Relaxed structures: P213 RhSi(100) on Fm-3m TiN(100)

4 cells of RhSi(100) on 9 of TiN(100), with [001] along [011]; the film is strained by −4.0% and −4.0% in the plane and +6.6% along its normal. The learned potential PET-MAD placed the film on the substrate, for up to three pairs of terminations. DFT then relaxed up to 6 Å on each side of the interface, with the rest of the substrate held and the rest of the film rigid, and the same atoms of each slab alone.

The interface (54 N, 40 Rh, 40 Si and 54 Ti atoms), relaxed in r2SCAN+rVV10:
188
Lattice="8.9787 0 0 0 8.9787 0 0 0 38.4" pbc="T T F"
N 0.001 0 7.393
N 2.994 0 7.393
N 5.987 0 7.393
N 0.001 2.993 7.393
N 2.994 2.993 7.393
N 5.987 2.993 7.393
N 0.001 5.985 7.393
N 2.994 5.985 7.393
N 5.987 5.985 7.393
Ti 1.496 1.494 7.576
Ti 4.489 1.494 7.576
Ti 7.482 1.494 7.576
Ti 1.496 4.487 7.576
Ti 4.489 4.487 7.576
Ti 7.482 4.487 7.576
Ti 1.496 7.48 7.576
Ti 4.489 7.48 7.576
Ti 7.482 7.48 7.576
N 1.496 1.495 9.557
N 4.489 1.495 9.557
N 7.482 1.495 9.557
Ti 2.991 2.991 9.577
Ti 5.984 2.991 9.577
Ti 8.976 2.991 9.577
N 1.496 4.488 9.557
N 4.489 4.488 9.557
N 7.482 4.488 9.557
Ti 2.991 5.984 9.577
Ti 5.984 5.984 9.577
Ti 8.976 5.984 9.577
N 1.496 7.481 9.557
N 4.489 7.481 9.557
N 7.482 7.481 9.557
Ti 2.991 8.977 9.577
Ti 5.984 8.977 9.577
Ti 8.976 8.977 9.577
Ti 1.494 1.496 11.657
Ti 4.487 1.496 11.657
Ti 7.48 1.496 11.657
N -0.001 2.992 11.687
N 2.992 2.992 11.687
N 5.985 2.992 11.687
Ti 1.494 4.489 11.657
Ti 4.487 4.489 11.657
Ti 7.48 4.489 11.657
N -0.001 5.984 11.687
N 2.992 5.984 11.687
N 5.985 5.984 11.687
Ti 1.494 7.482 11.657
Ti 4.487 7.482 11.657
Ti 7.48 7.482 11.657
N -0.001 8.977 11.687
N 2.992 8.977 11.687
N 5.985 8.977 11.687
N 1.499 1.498 13.748
N 1.498 4.485 13.747
N 1.501 7.483 13.738
N 7.481 7.481 13.744
Ti -0.001 0.009 13.77
Ti 5.984 0.003 13.788
N 4.489 1.496 13.779
N 7.479 1.498 13.758
Ti 2.996 2.99 13.781
Ti 5.982 2.994 13.807
Ti 8.978 2.993 13.776
N 4.491 4.488 13.781
N 7.479 4.489 13.767
Ti 0 5.979 13.771
Ti 3.001 5.983 13.789
Ti 5.982 5.982 13.779
N 4.492 7.482 13.779
Ti 3.001 8.977 13.788
Ti 1.502 1.512 15.847
Ti 1.52 4.476 15.845
Ti 1.488 7.482 15.814
Ti 7.46 7.487 15.836
N 2.999 0.004 15.901
N 5.983 0.002 15.946
N 8.975 0.011 15.878
Ti 4.502 1.505 15.901
Ti 7.465 1.489 15.863
N 0.005 2.993 15.892
N 2.995 2.989 15.95
N 5.989 2.994 15.928
Ti 4.494 4.484 15.9
Ti 7.463 4.49 15.864
N 3 5.985 15.902
N 8.974 5.974 15.866
Ti 4.52 7.473 15.901
N 5.988 5.979 15.951
Ti 2.901 0 17.928
N 1.508 1.488 17.91
N 1.508 4.491 17.901
Ti 0.036 6.03 17.884
Ti 2.912 5.99 17.92
N 1.51 7.489 17.943
N 7.479 7.477 17.862
Ti 0.019 8.945 17.919
Ti 6.073 0.024 18.02
N 7.473 1.502 17.992
Ti 2.952 2.992 18.034
Ti 6.008 2.978 17.955
Ti 8.953 2.998 17.972
N 4.489 4.503 18.038
N 4.488 1.481 18.053
N 7.492 4.497 18.058
Ti 6.078 5.96 18.056
N 4.506 7.477 18.072
Si 4.571 7.432 19.988
Rh 3.874 0.773 20.24
Rh 3.912 5.098 20.193
Rh 8.262 5.053 20.204
Rh 8.265 0.618 20.346
Si 0.14 7.358 20.4
Si 0.237 2.863 20.553
Si 4.708 2.934 20.692
Si 1.583 0.596 21.049
Si 1.585 5.115 20.956
Si 6.029 0.55 21.244
Si 6.071 5.069 21.239
Rh 6.8 7.328 21.198
Rh 2.484 7.383 21.228
Rh 2.454 2.935 21.398
Rh 6.927 2.866 21.398
Rh 0.178 6.346 22.629
Rh 4.655 6.354 22.738
Rh 0.205 1.866 22.78
Rh 4.66 1.874 22.828
Si 3.778 8.642 22.82
Si 8.273 8.639 22.752
Si 3.772 4.197 22.926
Si 8.296 4.167 22.876
Si 2.4 6.4 23.628
Si 6.917 6.416 23.637
Si 2.396 1.904 23.73
Si 6.921 1.913 23.726
Rh 6.032 8.594 23.747
Rh 1.512 4.131 23.827
Rh 6.022 4.125 23.807
Rh 1.51 8.568 23.766
Rh 3.773 0.559 25.22
Rh 8.262 0.572 25.218
Rh 3.778 5.074 25.235
Rh 8.259 5.095 25.212
Si 0.161 2.778 25.335
Si 4.654 2.774 25.337
Si 0.171 7.278 25.335
Si 4.66 7.268 25.31
Si 1.541 0.524 26.166
Si 6.03 0.524 26.166
Si 1.541 5.013 26.166
Si 6.03 5.013 26.166
Rh 2.428 2.83 26.265
Rh 6.917 2.83 26.265
Rh 2.428 7.319 26.265
Rh 6.917 7.319 26.265
Rh 0.174 1.834 27.669
Rh 4.663 1.834 27.669
Rh 0.174 6.323 27.669
Rh 4.663 6.323 27.669
Si 3.781 4.131 27.805
Si 8.27 4.131 27.805
Si 3.781 8.62 27.805
Si 8.27 8.62 27.805
Si 2.399 1.899 28.678
Si 6.888 1.899 28.678
Rh 1.527 4.094 28.678
Rh 6.016 4.094 28.678
Si 2.399 6.389 28.678
Si 6.888 6.389 28.678
Rh 1.527 8.584 28.678
Rh 6.016 8.584 28.678
Rh 3.819 0.569 30.117
Rh 8.308 0.569 30.117
Rh 3.819 5.058 30.117
Rh 8.308 5.058 30.117
Si 0.178 2.77 30.367
Si 4.667 2.77 30.367
Si 0.178 7.259 30.367
Si 4.667 7.259 30.367
Si 1.564 0.575 31.055
Si 6.054 0.575 31.055
Rh 2.389 2.81 31.058
Rh 6.878 2.81 31.058
Si 1.564 5.065 31.055
Si 6.054 5.065 31.055
Rh 2.389 7.299 31.058
Rh 6.878 7.299 31.058

The strained slab of P213 RhSi(100) alone (40 Rh and 40 Si atoms), relaxed in r2SCAN+rVV10:
80
Lattice="8.9787 0 0 0 8.9787 0 0 0 24" pbc="T T F"
Rh 3.85 0.604 6.661
Rh 8.339 0.604 6.661
Si 0.162 2.866 6.716
Si 4.651 2.866 6.716
Rh 3.85 5.094 6.661
Rh 8.339 5.094 6.661
Si 0.162 7.356 6.716
Si 4.651 7.356 6.716
Si 1.58 0.569 7.42
Si 6.069 0.569 7.42
Si 1.58 5.058 7.42
Si 6.069 5.058 7.42
Rh 2.403 2.85 7.62
Rh 6.892 2.85 7.62
Rh 2.403 7.339 7.62
Rh 6.892 7.339 7.62
Rh 0.195 1.931 9.056
Rh 4.684 1.931 9.056
Si 3.808 4.217 9.054
Si 8.297 4.217 9.054
Rh 0.195 6.42 9.056
Rh 4.684 6.42 9.056
Si 3.808 8.707 9.054
Si 8.297 8.707 9.054
Si 2.436 1.961 9.967
Si 6.925 1.961 9.967
Rh 1.55 4.165 10.028
Rh 6.039 4.165 10.028
Si 2.436 6.45 9.967
Si 6.925 6.45 9.967
Rh 1.55 8.655 10.028
Rh 6.039 8.655 10.028
Rh 3.797 0.591 11.481
Rh 8.287 0.591 11.481
Rh 3.797 5.08 11.481
Rh 8.287 5.08 11.481
Si 0.188 2.796 11.556
Si 4.678 2.796 11.556
Si 0.188 7.285 11.556
Si 4.678 7.285 11.556
Si 1.561 0.547 12.407
Si 6.05 0.547 12.407
Si 1.561 5.037 12.407
Si 6.05 5.037 12.407
Rh 2.448 2.853 12.506
Rh 6.937 2.853 12.506
Rh 2.448 7.343 12.506
Rh 6.937 7.343 12.506
Rh 0.194 1.857 13.91
Rh 4.683 1.857 13.91
Rh 0.194 6.346 13.91
Rh 4.683 6.346 13.91
Si 3.801 4.154 14.047
Si 8.29 4.154 14.047
Si 3.801 8.643 14.047
Si 8.29 8.643 14.047
Si 2.419 1.922 14.919
Si 6.908 1.922 14.919
Rh 1.547 4.117 14.919
Rh 6.036 4.117 14.919
Si 2.419 6.412 14.919
Si 6.908 6.412 14.919
Rh 1.547 8.607 14.919
Rh 6.036 8.607 14.919
Rh 3.838 0.592 16.358
Rh 8.328 0.592 16.358
Rh 3.838 5.081 16.358
Rh 8.328 5.081 16.358
Si 0.198 2.793 16.608
Si 4.687 2.793 16.608
Si 0.198 7.282 16.608
Si 4.687 7.282 16.608
Si 1.584 0.599 17.296
Si 6.074 0.599 17.296
Rh 2.409 2.833 17.299
Rh 6.898 2.833 17.299
Si 1.584 5.088 17.296
Si 6.074 5.088 17.296
Rh 2.409 7.322 17.299
Rh 6.898 7.322 17.299
